Relaxed point defects in Bi3SbS6 (P21/m)

Each is one defect in a periodic cell, named by the atoms that it adds and removes. Nearby atoms may have rearranged, and its site needn't be the most stable one. Unless it was free, the lattice is the bulk crystal's, which may come from another functional.

S in place of one Bi atom (Bi17S37Sb6, charge -4, atomic moments summing to 0.6 μB), loosely relaxed in r2SCAN+rVV10:
60
Lattice="0.0603 0 11.1014 11.3393 0 0.103 0 11.8836 0" pbc="T T T"
S 7.361 3.327 0.334
Bi 1.805 6.928 0.314
Bi 1.709 10.843 0.38
Bi 1.814 2.889 0.468
S 7.119 10.718 0.732
S 6.991 6.894 0.762
S 4.938 1.758 1.491
S 10.707 2.952 1.544
S 10.631 10.808 1.498
S 10.757 6.911 1.564
Bi 5.656 4.58 1.793
Bi 5.673 8.868 1.895
S 2.137 0.838 2.209
S 2.432 4.932 2.163
S 2.376 8.892 2.174
S 8.008 1.056 3.463
S 8.043 4.906 3.479
S 8.028 8.897 3.488
Bi 0.14 4.953 3.668
Bi 0.12 8.858 3.688
Bi 11.244 0.975 3.757
S 5.122 6.921 4.291
S 5.129 10.864 4.283
S 5.146 3.028 4.369
S 1.382 2.906 4.823
S 1.439 6.927 4.94
S 1.359 10.902 4.901
Sb 7.51 2.978 5.089
Sb 7.43 6.992 5.142
Sb 7.439 11.026 5.084
Sb 4.057 4.924 6.041
Sb 4.003 0.942 6.068
Sb 4.066 9.005 6.119
S 10.059 4.858 6.316
S 9.993 8.855 6.322
S 10.016 0.905 6.411
S 6.327 0.954 6.959
S 6.308 5.018 7.061
S 6.347 8.907 7.066
Bi 0.084 2.908 7.449
Bi 11.375 10.821 7.509
Bi 11.251 6.875 7.613
S 3.443 2.903 7.715
S 3.392 6.972 7.758
S 3.445 10.976 7.812
S 9.127 2.956 8.956
S 8.897 6.88 9.003
S 9.005 10.821 9.046
Bi 5.86 3.007 9.172
Bi 5.634 6.998 9.275
Bi 6.04 11.057 9.45
S 0.777 4.905 9.606
S 0.607 0.945 9.693
S 0.56 8.83 9.7
S 4.369 4.907 10.46
S 4.328 8.952 10.56
S 4.422 1.213 10.715
Bi 9.479 0.954 10.799
Bi 9.593 4.909 10.793
Bi 9.414 8.861 10.919

S in place of one Sb atom (Bi18S37Sb5, charge -5), loosely relaxed in r2SCAN+rVV10:
60
Lattice="0.0603 0 11.1014 11.3393 0 0.103 0 11.8836 0" pbc="T T T"
Bi 1.773 6.871 0.342
Bi 1.84 2.967 0.363
Bi 1.829 10.841 0.359
S 7.158 10.819 0.505
S 7.025 6.884 0.571
S 7.132 3.078 0.665
S 10.802 2.942 1.51
S 10.749 6.881 1.548
S 10.766 10.834 1.48
Bi 5.327 9.352 1.727
Bi 5.104 0.535 1.836
Bi 5.926 4.968 1.994
S 2.381 0.958 2.164
S 2.402 4.923 2.184
S 2.367 8.858 2.163
S 8.212 0.505 3.268
S 8.182 5.323 3.42
S 7.987 9.002 3.524
Bi 0.102 4.967 3.669
Bi 0.094 8.949 3.774
Bi 11.06 1.166 3.975
S 8.591 2.381 4.023
S 5.113 6.919 4.277
S 5.092 3.036 4.407
S 5.155 10.973 4.448
S 1.388 6.931 4.912
S 1.411 10.86 4.943
S 1.339 2.968 4.953
Sb 7.459 6.983 5.032
Sb 7.505 10.846 5.178
Sb 4.119 4.878 5.886
Sb 4.1 1.258 5.974
Sb 3.881 8.955 6.211
S 9.956 4.894 6.336
S 10.012 0.843 6.448
S 10.015 8.868 6.365
S 6.294 1.092 7.138
S 6.264 5.009 7.124
S 6.207 8.923 7.113
Bi 0.08 10.795 7.453
Bi 11.247 2.987 7.621
Bi 11.249 6.83 7.635
S 3.383 3.036 7.737
S 3.249 7.035 7.788
S 3.322 10.897 7.77
S 9.061 10.857 9.04
Bi 5.69 10.956 9.049
S 8.963 2.934 9.074
S 8.959 6.907 9.051
Bi 5.731 3.068 9.209
Bi 5.584 6.886 9.178
S 0.651 0.965 9.699
S 0.588 4.915 9.676
S 0.622 8.842 9.715
S 4.337 1.029 10.419
S 4.266 9.004 10.466
S 4.312 4.969 10.567
Bi 9.585 0.934 10.89
Bi 9.379 4.935 10.95
Bi 9.514 8.92 10.895

S in place of one Sb atom (Bi18S37Sb5, charge -7), loosely relaxed in r2SCAN+rVV10:
60
Lattice="0.0603 0 11.1014 11.3393 0 0.103 0 11.8836 0" pbc="T T T"
Bi 1.924 6.945 0.223
Bi 1.783 2.964 0.292
Bi 1.719 10.884 0.273
S 7.037 6.918 0.573
S 7.136 3.085 0.73
S 7.183 10.711 0.766
S 10.748 2.95 1.482
S 10.797 6.886 1.469
S 10.7 10.841 1.46
Bi 5.207 9.219 1.713
Bi 4.987 0.451 1.914
S 2.288 0.941 2.144
S 2.376 4.939 2.114
Bi 5.9 5.025 2.12
S 2.282 8.888 2.126
S 8.155 0.571 3.343
S 8.174 5.372 3.428
Bi 0.108 4.98 3.605
S 8.001 8.983 3.603
Bi 11.345 8.927 3.803
Bi 10.993 1.18 3.924
S 8.589 2.418 4.127
S 5.073 3.064 4.278
S 5.105 6.903 4.283
S 5.15 10.871 4.439
S 1.374 10.874 4.832
S 1.323 2.967 4.878
S 1.38 6.953 4.852
Sb 7.417 6.983 5.146
Sb 7.485 10.833 5.242
Sb 4.135 4.717 5.861
Sb 3.995 1.035 6.112
S 10.012 4.891 6.303
Sb 3.891 8.965 6.315
S 10.061 8.88 6.352
S 10.103 0.826 6.472
S 6.286 1.148 6.992
S 6.234 4.976 7.126
S 6.205 8.925 7.135
Bi 0.308 10.81 7.357
Bi 0.046 2.975 7.492
Bi 11.253 6.841 7.565
S 3.358 2.916 7.727
S 3.302 10.983 7.793
S 3.203 7.083 7.863
S 9.01 3.033 8.967
S 8.985 6.893 9.032
S 9.128 10.752 8.977
Bi 5.568 6.902 9.205
Bi 6.429 11.491 9.349
Bi 5.88 2.942 9.402
S 0.574 0.978 9.633
S 0.606 4.928 9.67
S 0.615 8.848 9.702
S 4.315 1.044 10.482
S 4.224 8.933 10.473
S 4.336 4.95 10.586
Bi 9.146 0.956 10.66
Bi 9.526 8.849 10.95
Bi 9.418 4.945 10.953

S in place of one Sb atom (Bi18S37Sb5, charge +2, atomic moments summing to 0.7 μB), relaxed in r2SCAN+rVV10:
60
Lattice="0.0603 0 11.1014 11.3393 0 0.103 0 11.8836 0" pbc="T T T"
Bi 1.773 2.974 0.308
Bi 1.804 6.95 0.336
Bi 1.801 10.885 0.335
S 6.949 2.946 0.675
S 7.048 6.849 0.8
S 7.065 10.889 0.825
S 10.784 2.983 1.55
S 10.777 6.937 1.563
S 10.773 10.916 1.562
Bi 5.553 0.957 1.82
Bi 5.505 4.935 1.781
Bi 5.717 8.891 2.01
S 2.517 1.005 2.116
S 2.49 4.946 2.116
S 2.481 8.918 2.134
S 7.933 1.366 3.497
S 7.878 4.683 3.463
S 7.984 8.795 3.543
Bi 0.226 8.938 3.649
Bi 0.278 1.036 3.711
Bi 0.256 4.963 3.702
S 5.144 2.963 4.161
S 5.126 10.879 4.234
S 5.068 6.862 4.271
S 7.177 2.97 4.517
S 1.527 3.012 4.967
S 1.479 6.971 4.952
S 1.498 10.911 4.954
Sb 7.349 6.768 5.244
Sb 7.389 10.634 5.232
Sb 3.947 8.916 5.984
Sb 4.052 0.914 6.241
S 9.938 0.992 6.217
S 9.926 4.939 6.232
Sb 3.975 5.036 6.164
S 9.933 8.914 6.24
S 6.334 8.895 6.877
S 6.287 4.962 7.023
S 6.34 0.934 7.094
Bi 11.147 2.961 7.529
Bi 11.171 6.909 7.515
Bi 11.172 10.913 7.493
S 3.432 7.008 7.738
S 3.402 2.926 7.775
S 3.437 10.823 7.766
Bi 5.805 2.924 9.134
S 8.917 2.985 9.074
S 8.934 6.947 9.08
S 8.937 10.906 9.083
Bi 5.747 6.914 9.285
Bi 5.786 10.873 9.258
S 0.628 0.996 9.644
S 0.637 4.961 9.634
S 0.644 8.927 9.66
S 4.398 0.958 10.419
S 4.345 4.97 10.392
S 4.404 8.898 10.508
Bi 9.616 1.002 10.869
Bi 9.622 4.972 10.863
Bi 9.631 8.93 10.87

S in place of one Sb atom (Bi18S37Sb5, charge -4, atomic moments summing to 0.6 μB), loosely relaxed in r2SCAN+rVV10:
60
Lattice="0.0603 0 11.1014 11.3393 0 0.103 0 11.8836 0" pbc="T T T"
Bi 1.881 2.952 0.402
Bi 1.806 6.922 0.361
Bi 1.865 10.887 0.383
S 6.932 6.994 0.647
S 7.053 2.97 0.717
S 6.991 10.879 0.663
S 10.818 2.945 1.525
S 10.782 10.846 1.521
S 10.767 6.879 1.558
Bi 5.588 8.976 1.832
Bi 5.367 0.909 1.867
Bi 5.885 4.931 2.092
S 2.423 0.977 2.182
S 2.421 4.933 2.193
S 2.391 8.886 2.194
S 8.111 0.634 3.213
S 8.165 5.327 3.389
S 7.976 8.996 3.48
Bi 0.103 4.963 3.67
Bi 0.128 8.948 3.749
Bi 11.116 1.14 3.967
S 8.656 2.405 4.083
S 5.103 6.944 4.184
S 5.115 2.991 4.32
S 5.107 10.972 4.253
S 1.37 6.927 4.935
S 1.332 2.958 4.952
Sb 7.432 6.964 5.026
S 1.41 10.847 4.988
Sb 7.428 10.887 5.097
Sb 4.105 1.175 5.947
Sb 4.079 4.821 5.878
Sb 3.865 8.97 6.182
S 9.923 4.884 6.334
S 9.987 0.823 6.445
S 9.94 8.866 6.356
S 6.246 5.021 7.047
S 6.289 1.038 7.091
S 6.194 8.954 7.057
Bi 11.225 2.964 7.614
Bi 11.181 6.85 7.604
Bi 11.361 10.778 7.559
S 3.397 3.032 7.678
S 3.244 7.019 7.736
S 3.324 10.906 7.759
S 8.964 2.919 9.101
Bi 5.534 6.907 9.12
S 8.927 6.896 9.108
S 8.99 10.845 9.1
Bi 5.664 10.943 9.103
Bi 5.74 3.085 9.175
S 0.65 0.958 9.704
S 0.612 4.912 9.676
S 0.616 8.844 9.741
S 4.358 1.072 10.432
S 4.335 4.964 10.526
S 4.276 8.993 10.523
Bi 9.607 0.914 10.914
Bi 9.533 4.894 10.92
Bi 9.543 8.9 10.922
